Relaxed point defects in InAl2N3 (P63mc)

Each is one defect in a periodic cell, named by the atoms that it adds and removes. Nearby atoms may have rearranged, and its site needn't be the most stable one. Unless it was free, the lattice is the bulk crystal's, which may come from another functional.

One interstitial N atom (Al36In18N55, charge +3), loosely relaxed in r2SCAN:
109
Lattice="9.7141 0 0 4.8571 8.4127 0 0 0 15.9282" pbc="T T T"
In 11.332 4.684 0.005
In 9.719 7.476 0.005
In 12.938 7.472 0.006
In 3.465 2.002 0.196
In 9.482 1.999 0.191
In 6.471 7.21 0.191
N 6.472 1.857 2.155
N 4.844 4.677 2.157
N 8.1 4.676 2.156
N 11.327 4.67 2.184
N 9.708 7.475 2.183
N 12.948 7.476 2.183
N 3.232 1.866 2.259
N 9.711 1.867 2.255
N 6.472 7.477 2.256
Al 6.474 3.739 2.73
Al 1.617 0.934 2.813
Al 4.88 0.915 2.786
Al 8.069 0.915 2.786
Al 3.231 3.77 2.787
Al 9.716 3.77 2.789
Al 4.827 6.532 2.787
Al 8.121 6.531 2.786
Al 11.33 6.543 2.756
N 4.863 0.937 4.647
N 8.092 0.937 4.647
N 3.24 3.746 4.648
N 6.477 3.742 4.604
N 9.714 3.745 4.649
N 4.856 6.542 4.647
N 8.098 6.542 4.648
N 11.334 6.545 4.625
N 1.62 0.937 4.666
Al 3.241 1.872 5.217
Al 6.473 1.883 5.205
Al 9.707 1.871 5.217
Al 4.867 4.666 5.206
Al 8.081 4.666 5.207
Al 11.331 4.683 5.211
Al 6.474 7.473 5.217
Al 9.72 7.473 5.209
Al 12.942 7.473 5.209
N 3.232 1.866 7.083
N 6.471 1.888 7.054
N 9.71 1.865 7.084
N 4.871 4.66 7.055
N 8.072 4.659 7.057
N 11.327 4.682 7.061
N 6.472 7.477 7.084
N 9.718 7.469 7.059
N 12.937 7.469 7.06
In 1.615 0.932 7.948
In 4.87 0.927 7.929
In 8.071 0.927 7.931
In 3.238 3.754 7.928
In 9.705 3.752 7.931
In 4.839 6.528 7.93
In 8.104 6.528 7.93
In 6.47 3.735 7.982
In 11.327 6.541 7.97
N 4.876 0.929 10.12
N 8.07 0.928 10.122
N 3.242 3.762 10.12
N 9.705 3.762 10.123
N 4.838 6.527 10.122
N 8.108 6.528 10.123
N 6.474 3.74 10.172
N 11.33 6.542 10.155
N 1.617 0.935 10.281
Al 3.332 1.926 10.59
Al 9.608 1.927 10.592
Al 6.471 7.358 10.592
Al 6.47 1.867 10.693
Al 4.852 4.672 10.695
Al 8.09 4.672 10.696
Al 11.328 4.677 10.685
Al 9.715 7.473 10.684
Al 12.939 7.471 10.685
Al 1.612 0.932 12.29
N 3.273 1.89 12.49
N 9.661 1.887 12.49
N 6.465 7.426 12.491
N 6.467 1.858 12.589
N 4.843 4.673 12.59
N 8.095 4.674 12.592
N 11.324 4.663 12.577
N 9.701 7.477 12.576
N 12.946 7.476 12.577
Al 4.854 0.927 13.11
Al 8.086 0.926 13.109
Al 3.229 3.742 13.11
Al 6.471 3.737 13.13
Al 9.713 3.74 13.111
Al 4.843 6.542 13.11
Al 8.096 6.544 13.11
Al 11.326 6.541 13.126
N 1.618 0.941 14.143
N 4.799 0.931 14.997
N 8.146 0.926 14.997
N 3.204 3.693 14.997
N 6.475 3.742 15.01
N 9.747 3.691 14.994
N 11.328 6.543 15.002
N 4.873 6.594 14.995
N 8.069 6.599 14.993
N 1.625 0.932 15.286
In 6.472 1.85 15.88
In 4.835 4.683 15.881
In 8.114 4.688 15.878

One interstitial N atom (Al36In18N55, charge -1), loosely relaxed in r2SCAN:
109
Lattice="9.7141 0 0 4.8571 8.4127 0 0 0 15.9282" pbc="T T T"
In 9.725 1.871 -0.001
N 13.579 7.785 1.78
N 6.507 1.869 2.137
N 11.31 4.648 2.149
N 4.875 4.694 2.141
N 6.597 7.498 2.144
N 9.664 7.466 2.144
N 3.282 1.895 2.155
N 9.782 1.946 2.164
N 8.105 4.676 2.161
Al 4.897 0.92 2.711
Al 8.151 0.941 2.714
Al 1.653 0.953 2.702
Al 6.49 3.737 2.703
Al 9.722 3.735 2.731
Al 3.248 3.774 2.714
Al 8.101 6.547 2.726
Al 4.963 6.577 2.686
Al 11.113 6.426 2.834
N 12.597 7.392 2.852
N 4.882 0.934 4.597
N 1.649 0.955 4.592
N 8.139 1.039 4.605
N 9.72 3.745 4.615
N 3.246 3.766 4.598
N 6.485 3.75 4.586
N 4.946 6.541 4.571
N 8.093 6.548 4.611
N 11.177 6.463 4.709
Al 12.915 7.469 4.873
Al 3.264 1.886 5.143
Al 6.508 1.884 5.148
Al 4.878 4.702 5.141
Al 9.733 1.886 5.164
Al 8.104 4.681 5.158
Al 11.314 4.653 5.214
Al 6.489 7.491 5.157
Al 9.676 7.48 5.214
N 12.941 7.472 6.858
N 3.259 1.884 7.009
N 6.483 1.883 7.018
N 9.738 1.879 7.034
N 4.869 4.682 7.011
N 8.105 4.68 7.023
N 6.487 7.493 7.026
N 11.336 4.645 7.074
N 9.684 7.502 7.074
In 8.106 0.898 7.844
In 1.645 0.949 7.913
In 4.87 0.96 7.933
In 3.265 3.743 7.928
In 6.483 3.748 7.912
In 9.703 3.735 7.947
In 8.081 6.537 7.942
In 4.825 6.575 7.852
In 11.353 6.56 7.854
N 1.64 0.947 10.101
N 4.868 0.947 10.116
N 8.111 0.94 10.079
N 3.253 3.744 10.115
N 6.492 3.75 10.102
N 9.724 3.75 10.124
N 8.109 6.547 10.122
N 4.869 6.555 10.082
N 11.348 6.553 10.088
Al 6.489 1.877 10.647
Al 9.73 1.874 10.649
Al 4.87 4.68 10.649
Al 12.961 7.484 10.646
Al 3.249 1.876 10.672
Al 8.104 4.679 10.674
Al 11.346 4.684 10.658
Al 6.49 7.49 10.65
Al 9.73 7.484 10.657
N 6.483 1.879 12.526
N 9.735 1.878 12.526
N 4.87 4.669 12.526
N 11.345 4.681 12.542
N 6.497 7.49 12.526
N 9.729 7.482 12.54
N 12.965 7.483 12.535
N 3.249 1.875 12.552
N 8.104 4.676 12.552
Al 1.631 0.942 13.122
Al 4.873 0.941 13.113
Al 8.113 0.965 13.074
Al 3.252 3.747 13.116
Al 6.488 3.744 13.119
Al 9.728 3.742 13.119
Al 4.895 6.54 13.07
Al 11.342 6.547 13.104
Al 8.108 6.551 13.116
N 8.123 0.999 14.911
N 4.938 6.528 14.906
N 1.632 0.946 14.986
N 4.878 0.938 14.977
N 6.488 3.743 14.98
N 9.735 3.741 14.98
N 3.253 3.754 14.98
N 11.345 6.548 14.972
N 8.119 6.553 14.975
In 13.014 7.503 15.709
In 3.26 1.88 15.895
In 6.505 1.867 15.884
In 4.874 4.698 15.886
In 8.112 4.681 15.888
In 11.346 4.683 15.901
In 6.496 7.486 15.907
In 9.731 7.485 15.903

One interstitial N atom (Al36In18N55, charge -3), loosely relaxed in r2SCAN:
109
Lattice="9.7141 0 0 4.8571 8.4127 0 0 0 15.9282" pbc="T T T"
In 8.106 4.68 -0.002
In 9.717 1.805 0.098
In 6.42 7.514 0.098
In 13.012 7.512 0.093
N 0.001 0.001 1.371
N 3.225 1.863 2.141
N 6.489 1.861 2.143
N 4.856 4.688 2.143
N 8.112 4.685 2.183
N 11.314 4.684 2.18
N 9.712 7.458 2.18
N 9.717 2.159 2.377
N 6.726 7.338 2.379
N 12.702 7.334 2.364
Al 1.459 0.844 2.582
Al 8.261 0.84 2.579
Al 4.857 6.735 2.582
Al 4.858 0.919 2.685
Al 3.223 3.75 2.685
Al 6.492 3.749 2.688
Al 9.714 3.862 2.803
Al 8.201 6.484 2.804
Al 11.228 6.484 2.8
N 1.617 0.936 4.549
N 8.106 0.933 4.544
N 4.859 6.557 4.545
N 4.861 0.926 4.586
N 3.231 3.75 4.585
N 6.491 3.75 4.587
N 9.716 3.814 4.694
N 8.161 6.51 4.695
N 11.276 6.511 4.691
Al 9.716 1.885 5.027
Al 6.491 7.473 5.025
Al 12.941 7.473 5.03
Al 3.218 1.86 5.084
Al 6.501 1.858 5.083
Al 4.858 4.703 5.084
Al 8.099 4.677 5.212
Al 11.332 4.677 5.209
Al 9.717 7.478 5.209
N 3.238 1.869 6.978
N 6.475 1.868 6.977
N 9.712 1.878 6.953
N 4.855 4.673 6.977
N 6.482 7.472 6.952
N 12.941 7.472 6.954
N 8.082 4.666 7.078
N 11.341 4.666 7.076
N 9.711 7.489 7.076
In 1.606 0.929 7.848
In 8.104 0.928 7.85
In 4.855 6.555 7.85
In 4.857 0.958 7.906
In 3.257 3.727 7.906
In 6.451 3.724 7.906
In 9.712 3.714 7.917
In 8.073 6.553 7.916
In 11.349 6.552 7.916
N 1.622 0.937 10.074
N 4.858 0.937 10.102
N 8.095 0.936 10.073
N 3.24 3.74 10.102
N 6.476 3.74 10.103
N 9.715 3.741 10.112
N 4.859 6.543 10.073
N 8.097 6.544 10.112
N 11.332 6.544 10.11
Al 3.237 1.869 10.66
Al 6.476 1.868 10.66
Al 9.713 1.868 10.654
Al 4.856 4.674 10.661
Al 8.096 4.674 10.678
Al 11.33 4.675 10.676
Al 6.474 7.478 10.656
Al 9.713 7.475 10.676
Al 12.951 7.477 10.653
N 3.241 1.87 12.53
N 6.466 1.87 12.529
N 9.711 1.867 12.524
N 4.854 4.663 12.53
N 6.474 7.475 12.525
N 12.947 7.473 12.522
N 8.095 4.672 12.559
N 11.327 4.672 12.556
N 9.709 7.472 12.556
Al 1.617 0.934 13.13
Al 4.856 0.934 13.134
Al 8.094 0.933 13.127
Al 3.237 3.738 13.134
Al 6.475 3.737 13.136
Al 4.855 6.543 13.127
Al 9.714 3.721 13.166
Al 11.344 6.55 13.163
Al 8.08 6.551 13.167
N 1.638 0.947 14.945
N 8.084 0.945 14.941
N 4.86 6.528 14.941
N 4.862 0.931 14.984
N 3.237 3.746 14.984
N 6.485 3.745 14.986
N 9.718 3.705 15.021
N 8.068 6.564 15.022
N 11.363 6.561 15.017
In 3.228 1.864 15.893
In 6.496 1.862 15.894
In 4.861 4.696 15.894
In 11.331 4.68 15.926
In 9.718 7.475 15.927

One interstitial N atom (Al36In18N55, charge +2, atomic moments summing to 0.7 μB), loosely relaxed in r2SCAN:
109
Lattice="9.7141 0 0 4.8571 8.4127 0 0 0 15.9282" pbc="T T T"
In 9.721 7.474 -0.001
In 12.94 7.477 -0.001
In 6.479 7.287 0.123
In 3.448 2.007 0.186
In 9.512 2.005 0.182
N 6.47 1.858 2.156
N 4.846 4.673 2.159
N 8.092 4.671 2.158
N 11.327 4.665 2.179
N 6.47 7.468 2.232
N 9.705 7.474 2.179
N 12.948 7.474 2.18
N 3.239 1.868 2.262
N 9.701 1.868 2.262
Al 6.471 3.736 2.729
Al 11.329 6.539 2.742
Al 1.615 0.925 2.793
Al 4.879 0.916 2.778
Al 8.067 0.917 2.779
Al 3.234 3.767 2.779
Al 9.711 3.767 2.778
Al 4.837 6.532 2.772
Al 8.109 6.53 2.769
N 4.859 0.931 4.642
N 8.092 0.932 4.642
N 3.238 3.739 4.642
N 6.474 3.737 4.604
N 9.712 3.74 4.642
N 4.856 6.542 4.639
N 8.094 6.54 4.637
N 11.331 6.541 4.615
N 1.618 0.931 4.651
Al 3.235 1.864 5.212
Al 6.471 1.875 5.195
Al 9.71 1.864 5.213
Al 4.861 4.666 5.195
Al 8.081 4.664 5.195
Al 11.329 4.678 5.198
Al 6.472 7.472 5.214
Al 9.717 7.467 5.199
Al 12.939 7.467 5.199
N 6.47 1.881 7.046
N 4.865 4.664 7.047
N 8.078 4.66 7.047
N 11.328 4.677 7.049
N 3.229 1.86 7.078
N 9.716 1.859 7.08
N 6.472 7.478 7.081
N 9.718 7.464 7.051
N 12.936 7.465 7.05
In 4.868 0.921 7.928
In 8.073 0.923 7.928
In 3.236 3.75 7.928
In 9.708 3.75 7.929
In 4.839 6.53 7.933
In 8.104 6.526 7.932
In 1.617 0.929 7.97
In 6.47 3.735 7.972
In 11.327 6.534 7.967
N 4.875 0.923 10.112
N 8.072 0.923 10.112
N 3.241 3.746 10.115
N 9.707 3.745 10.116
N 4.841 6.522 10.116
N 8.106 6.522 10.116
N 6.474 3.732 10.156
N 11.331 6.534 10.15
N 1.617 0.928 10.288
Al 3.319 1.906 10.612
Al 9.622 1.906 10.613
Al 6.472 7.364 10.621
Al 6.47 1.858 10.692
Al 4.849 4.664 10.691
Al 8.094 4.664 10.689
Al 11.328 4.665 10.683
Al 9.713 7.467 10.682
Al 12.942 7.467 10.684
Al 1.612 0.913 12.429
N 3.291 1.88 12.493
N 9.645 1.88 12.489
N 6.468 7.42 12.493
N 6.469 1.854 12.585
N 4.843 4.669 12.582
N 8.094 4.668 12.58
N 11.326 4.654 12.575
N 9.703 7.471 12.572
N 12.948 7.471 12.574
Al 4.856 0.923 13.119
Al 8.088 0.924 13.119
Al 3.233 3.731 13.123
Al 6.472 3.736 13.124
Al 9.71 3.73 13.12
Al 4.853 6.544 13.111
Al 8.09 6.542 13.109
Al 11.329 6.535 13.126
N 1.617 1.206 14.269
N 4.81 0.933 15.006
N 8.142 0.937 15.006
N 3.223 3.719 15.005
N 6.472 3.742 15.001
N 9.726 3.718 15.001
N 11.331 6.546 15.001
N 4.865 6.588 14.991
N 8.085 6.582 14.987
N 1.625 0.951 15.438
In 6.475 1.857 15.88
In 4.847 4.696 15.886
In 8.101 4.692 15.883
In 11.33 4.683 15.921

One interstitial N atom (Al36In18N55, charge -2, atomic moments summing to 0.7 μB), loosely relaxed in r2SCAN:
109
Lattice="9.7141 0 0 4.8571 8.4127 0 0 0 15.9282" pbc="T T T"
In 9.663 1.762 0.07
In 6.359 7.486 0.069
N 13.989 8.08 1.313
N 6.545 1.871 2.14
N 4.892 4.734 2.141
N 3.321 1.918 2.161
N 9.842 2.006 2.247
N 8.136 4.697 2.172
N 11.344 4.687 2.166
N 6.656 7.52 2.245
N 9.731 7.481 2.166
Al 8.23 0.85 2.657
Al 4.929 0.942 2.71
Al 1.693 0.978 2.729
Al 3.28 3.8 2.711
Al 6.514 3.762 2.695
Al 4.85 6.706 2.658
Al 9.752 3.777 2.755
Al 11.214 6.475 2.843
Al 8.146 6.558 2.753
N 12.754 7.363 2.917
N 4.905 0.945 4.601
N 1.682 0.973 4.623
N 8.158 1.034 4.602
N 3.27 3.779 4.602
N 6.51 3.76 4.584
N 9.741 3.772 4.64
N 4.974 6.552 4.603
N 8.135 6.552 4.639
N 11.214 6.476 4.734
Al 12.957 7.482 4.925
Al 3.291 1.901 5.147
Al 6.54 1.89 5.129
Al 9.748 1.898 5.141
Al 4.907 4.721 5.13
Al 6.518 7.496 5.142
Al 8.125 4.692 5.166
Al 11.339 4.662 5.219
Al 9.706 7.49 5.218
N 12.951 7.478 6.897
N 3.277 1.893 7.015
N 6.495 1.886 7.008
N 9.746 1.885 7.024
N 4.881 4.683 7.01
N 8.112 4.684 7.032
N 6.505 7.499 7.025
N 11.35 4.65 7.082
N 9.702 7.505 7.081
In 8.117 0.913 7.846
In 4.848 6.575 7.847
In 1.654 0.956 7.9
In 4.886 0.965 7.928
In 3.277 3.749 7.929
In 6.492 3.746 7.907
In 9.712 3.737 7.939
In 8.093 6.543 7.939
In 11.36 6.56 7.871
N 1.621 0.937 10.092
N 4.845 0.934 10.11
N 8.089 0.93 10.079
N 3.231 3.731 10.111
N 6.475 3.74 10.094
N 9.702 3.739 10.117
N 4.849 6.541 10.08
N 8.087 6.534 10.117
N 11.321 6.537 10.094
Al 6.461 1.87 10.639
Al 9.713 1.865 10.646
Al 4.85 4.661 10.643
Al 6.471 7.479 10.646
Al 12.936 7.469 10.639
Al 3.227 1.863 10.675
Al 8.086 4.668 10.684
Al 11.32 4.664 10.662
Al 9.699 7.471 10.661
N 6.44 1.87 12.505
N 9.711 1.861 12.513
N 4.84 4.641 12.509
N 11.31 4.653 12.542
N 6.468 7.478 12.514
N 9.686 7.467 12.541
N 12.924 7.461 12.517
N 3.217 1.857 12.551
N 8.078 4.663 12.566
Al 8.075 0.958 13.043
Al 4.867 6.514 13.044
Al 1.597 0.921 13.141
Al 4.843 0.928 13.12
Al 3.224 3.729 13.121
Al 6.456 3.726 13.128
Al 11.294 6.52 13.092
Al 9.698 3.707 13.155
Al 8.061 6.545 13.155
N 8.065 1.003 14.847
N 4.9 6.485 14.848
N 1.606 0.927 14.991
N 4.852 0.924 14.979
N 3.226 3.74 14.981
N 6.457 3.729 14.984
N 9.699 3.672 15.018
N 11.256 6.499 14.953
N 8.031 6.564 15.017
In 12.938 7.471 15.61
In 3.224 1.861 15.896
In 6.489 1.85 15.888
In 11.307 4.641 15.918
In 4.848 4.696 15.889
In 8.088 4.671 15.892
In 9.672 7.473 15.918

One interstitial Al atom (Al37In18N54, charge +3), loosely relaxed in r2SCAN:
109
Lattice="9.7141 0 0 4.8571 8.4127 0 0 0 15.9282" pbc="T T T"
N 11.334 4.668 2.149
N 9.712 7.479 2.149
N 3.229 1.863 2.208
N 6.484 1.862 2.21
N 9.713 1.878 2.22
N 4.856 4.683 2.211
N 8.09 4.669 2.15
N 6.484 7.47 2.219
N 12.94 7.469 2.223
Al 1.617 0.932 2.704
Al 4.858 0.929 2.716
Al 8.1 0.931 2.705
Al 3.235 3.741 2.716
Al 6.48 3.741 2.716
Al 9.714 3.777 2.661
Al 4.858 6.549 2.706
Al 8.129 6.523 2.66
Al 11.297 6.521 2.659
N 1.559 0.9 4.641
N 4.86 0.927 4.612
N 8.168 0.893 4.646
N 3.232 3.746 4.612
N 6.486 3.745 4.612
N 9.714 3.821 4.563
N 8.168 6.501 4.562
N 11.259 6.5 4.56
N 4.858 6.631 4.648
Al 9.717 2.053 4.977
Al 6.64 7.388 4.977
Al 12.785 7.382 4.971
Al 3.251 1.876 5.173
Al 6.464 1.876 5.175
Al 4.857 4.659 5.175
Al 8.092 4.67 5.157
Al 11.335 4.67 5.158
Al 9.712 7.481 5.158
Al 14.559 8.404 6.18
N 9.713 1.724 6.937
N 6.35 7.548 6.935
N 13.061 7.541 6.936
N 3.239 1.868 7.032
N 6.468 1.869 7.032
N 4.853 4.665 7.032
N 8.087 4.668 7.021
N 11.327 4.667 7.023
N 9.707 7.474 7.023
In 9.705 3.707 7.911
In 8.064 6.55 7.911
In 11.347 6.55 7.912
In 4.853 0.931 7.959
In 3.234 3.735 7.959
In 6.47 3.733 7.961
In 1.711 0.988 8.076
In 7.993 0.987 8.075
In 4.851 6.427 8.076
N 4.861 0.939 10.128
N 3.247 3.737 10.128
N 6.475 3.737 10.13
N 9.718 3.721 10.091
N 8.083 6.553 10.091
N 11.353 6.552 10.091
N 1.622 0.934 10.172
N 8.1 0.934 10.171
N 4.861 6.544 10.172
Al 3.256 1.877 10.727
Al 6.463 1.877 10.728
Al 9.716 1.876 10.731
Al 4.859 4.654 10.729
Al 8.093 4.67 10.685
Al 11.34 4.669 10.685
Al 6.485 7.472 10.732
Al 9.716 7.481 10.686
Al 12.947 7.472 10.732
N 3.239 1.866 12.592
N 6.476 1.867 12.592
N 9.715 1.867 12.594
N 4.858 4.669 12.593
N 8.098 4.671 12.564
N 11.332 4.671 12.564
N 6.477 7.473 12.594
N 9.715 7.472 12.564
N 12.952 7.474 12.595
Al 9.717 3.74 13.147
Al 8.1 6.54 13.147
Al 11.334 6.539 13.147
Al 1.623 0.934 13.167
Al 4.86 0.934 13.159
Al 8.096 0.934 13.167
Al 3.242 3.737 13.159
Al 6.479 3.737 13.16
Al 4.86 6.539 13.168
N 1.626 0.936 15.033
N 4.864 0.945 15.019
N 8.103 0.934 15.033
N 3.252 3.737 15.02
N 6.477 3.736 15.021
N 9.72 3.736 15.007
N 4.863 6.545 15.034
N 8.098 6.547 15.006
N 11.342 6.546 15.006
In 3.246 1.872 15.917
In 6.482 1.871 15.917
In 9.721 1.874 15.909
In 4.864 4.674 15.918
In 8.1 4.675 15.88
In 11.343 4.673 15.879
In 6.486 7.477 15.909
In 9.721 7.483 15.879
In 12.953 7.475 15.91

One interstitial Al atom (Al37In18N54, charge +2, atomic moments summing to 0.7 μB), loosely relaxed in r2SCAN:
109
Lattice="9.7141 0 0 4.8571 8.4127 0 0 0 15.9282" pbc="T T T"
N 8.09 4.669 2.141
N 11.334 4.668 2.14
N 9.712 7.48 2.139
N 3.232 1.865 2.194
N 6.482 1.863 2.196
N 9.713 1.878 2.201
N 4.856 4.68 2.197
N 6.484 7.47 2.2
N 12.94 7.469 2.204
Al 1.619 0.933 2.69
Al 4.858 0.93 2.709
Al 8.099 0.932 2.692
Al 3.236 3.741 2.709
Al 6.48 3.74 2.71
Al 9.714 3.776 2.653
Al 4.858 6.547 2.693
Al 8.128 6.523 2.652
Al 11.298 6.522 2.65
N 9.715 3.821 4.547
N 8.168 6.501 4.545
N 11.259 6.499 4.543
N 1.569 0.905 4.612
N 4.861 0.925 4.6
N 8.161 0.897 4.617
N 3.232 3.747 4.601
N 6.487 3.745 4.602
N 4.858 6.621 4.619
Al 9.719 2.052 4.975
Al 6.64 7.39 4.972
Al 12.786 7.382 4.968
Al 3.25 1.876 5.175
Al 6.465 1.875 5.177
Al 4.857 4.661 5.177
Al 8.094 4.672 5.159
Al 11.333 4.672 5.16
Al 9.713 7.478 5.159
Al 14.56 8.402 6.185
N 9.714 1.725 6.902
N 6.354 7.547 6.9
N 13.058 7.538 6.903
N 3.241 1.87 7.028
N 6.47 1.868 7.029
N 4.854 4.668 7.029
N 8.094 4.672 7.017
N 11.323 4.671 7.019
N 9.708 7.468 7.019
In 9.708 3.694 7.924
In 8.056 6.557 7.924
In 11.358 6.556 7.927
In 4.855 0.927 7.966
In 3.232 3.738 7.967
In 6.473 3.736 7.968
In 1.704 0.983 8.08
In 8.005 0.979 8.08
In 4.852 6.441 8.081
N 4.859 0.939 10.148
N 3.245 3.736 10.149
N 6.473 3.735 10.15
N 9.716 3.726 10.119
N 8.087 6.548 10.119
N 11.344 6.547 10.121
N 1.623 0.935 10.202
N 8.095 0.935 10.203
N 4.859 6.54 10.204
Al 3.253 1.875 10.734
Al 6.463 1.875 10.734
Al 9.715 1.876 10.738
Al 4.858 4.656 10.736
Al 8.092 4.669 10.697
Al 11.338 4.669 10.698
Al 6.485 7.471 10.738
Al 9.714 7.48 10.696
Al 12.945 7.471 10.739
N 3.241 1.867 12.604
N 6.474 1.868 12.604
N 9.714 1.868 12.607
N 4.858 4.667 12.606
N 8.095 4.67 12.58
N 11.333 4.67 12.581
N 6.478 7.474 12.607
N 9.714 7.474 12.579
N 12.95 7.474 12.608
Al 9.716 3.739 13.149
Al 8.099 6.54 13.148
Al 11.333 6.54 13.149
Al 1.623 0.934 13.166
Al 4.859 0.935 13.161
Al 8.095 0.934 13.166
Al 3.242 3.736 13.161
Al 6.477 3.736 13.162
Al 4.859 6.539 13.166
N 1.627 0.937 15.034
N 4.864 0.944 15.022
N 8.101 0.936 15.035
N 3.252 3.737 15.023
N 6.476 3.737 15.024
N 9.72 3.738 15.01
N 4.863 6.545 15.034
N 8.099 6.546 15.009
N 11.34 6.545 15.009
In 3.246 1.872 15.912
In 6.481 1.872 15.913
In 9.721 1.875 15.902
In 4.864 4.675 15.914
In 8.099 4.675 15.876
In 11.343 4.673 15.876
In 6.487 7.477 15.901
In 9.72 7.483 15.875
In 12.953 7.476 15.902

One interstitial In atom (Al36In19N54, charge +3), loosely relaxed in r2SCAN:
109
Lattice="9.7141 0 0 4.8571 8.4127 0 0 0 15.9282" pbc="T T T"
N 8.089 4.668 2.104
N 11.339 4.669 2.105
N 9.715 7.482 2.103
N 3.234 1.866 2.167
N 6.478 1.866 2.168
N 9.713 1.882 2.193
N 4.856 4.674 2.169
N 6.488 7.469 2.196
N 12.941 7.47 2.192
Al 9.715 3.79 2.611
Al 8.142 6.516 2.611
Al 11.293 6.519 2.614
Al 1.626 0.938 2.662
Al 4.857 0.929 2.68
Al 8.09 0.938 2.66
Al 3.234 3.741 2.681
Al 6.482 3.741 2.681
Al 4.858 6.536 2.662
N 9.717 3.871 4.507
N 8.212 6.478 4.506
N 11.229 6.483 4.509
N 1.602 0.927 4.582
N 4.859 0.924 4.579
N 8.118 0.928 4.583
N 3.23 3.747 4.58
N 6.492 3.748 4.581
N 4.864 6.567 4.585
Al 9.709 2.141 4.938
Al 6.709 7.336 4.932
Al 12.722 7.349 4.949
Al 3.261 1.883 5.143
Al 6.451 1.884 5.144
Al 4.858 4.645 5.145
Al 8.097 4.674 5.14
Al 11.335 4.676 5.139
Al 9.716 7.478 5.14
In 0.007 0.002 6.022
N 3.239 1.869 7.002
N 6.465 1.872 7.002
N 9.709 1.865 6.967
N 4.854 4.66 7.003
N 8.095 4.672 7.001
N 11.329 4.675 7.001
N 6.469 7.473 6.967
N 9.714 7.473 7.001
N 12.959 7.481 6.964
In 4.853 0.93 7.93
In 3.232 3.736 7.93
In 6.476 3.736 7.931
In 9.713 3.756 7.944
In 8.11 6.532 7.944
In 11.32 6.534 7.944
In 1.722 0.993 8.069
In 7.986 0.994 8.062
In 4.854 6.416 8.064
N 4.861 0.939 10.106
N 3.244 3.739 10.106
N 6.478 3.74 10.107
N 9.719 3.733 10.104
N 8.092 6.549 10.103
N 11.345 6.55 10.102
N 1.622 0.936 10.162
N 8.099 0.937 10.158
N 4.861 6.545 10.159
Al 3.257 1.879 10.708
Al 6.462 1.879 10.706
Al 9.715 1.878 10.718
Al 4.859 4.655 10.708
Al 8.092 4.671 10.684
Al 11.341 4.671 10.684
Al 6.485 7.473 10.718
Al 9.717 7.485 10.684
Al 12.948 7.475 10.717
N 3.237 1.866 12.571
N 6.476 1.867 12.569
N 9.713 1.865 12.579
N 4.856 4.671 12.571
N 8.093 4.67 12.554
N 11.334 4.67 12.553
N 6.473 7.476 12.579
N 9.714 7.476 12.553
N 12.954 7.477 12.578
Al 1.622 0.934 13.149
Al 4.859 0.936 13.132
Al 8.094 0.935 13.149
Al 3.241 3.737 13.133
Al 6.476 3.737 13.132
Al 9.716 3.739 13.122
Al 4.858 6.54 13.15
Al 8.097 6.542 13.122
Al 11.335 6.542 13.121
N 1.623 0.935 15.014
N 4.861 0.948 14.987
N 8.099 0.937 15.014
N 3.253 3.734 14.988
N 6.472 3.735 14.988
N 9.72 3.736 14.979
N 4.862 6.543 15.016
N 8.095 6.549 14.979
N 11.344 6.548 14.978
In 8.095 4.673 15.837
In 11.344 4.673 15.84
In 9.72 7.486 15.838
In 3.247 1.873 15.886
In 6.474 1.874 15.886
In 9.719 1.878 15.881
In 4.862 4.668 15.887
In 6.486 7.475 15.883
In 12.952 7.477 15.882
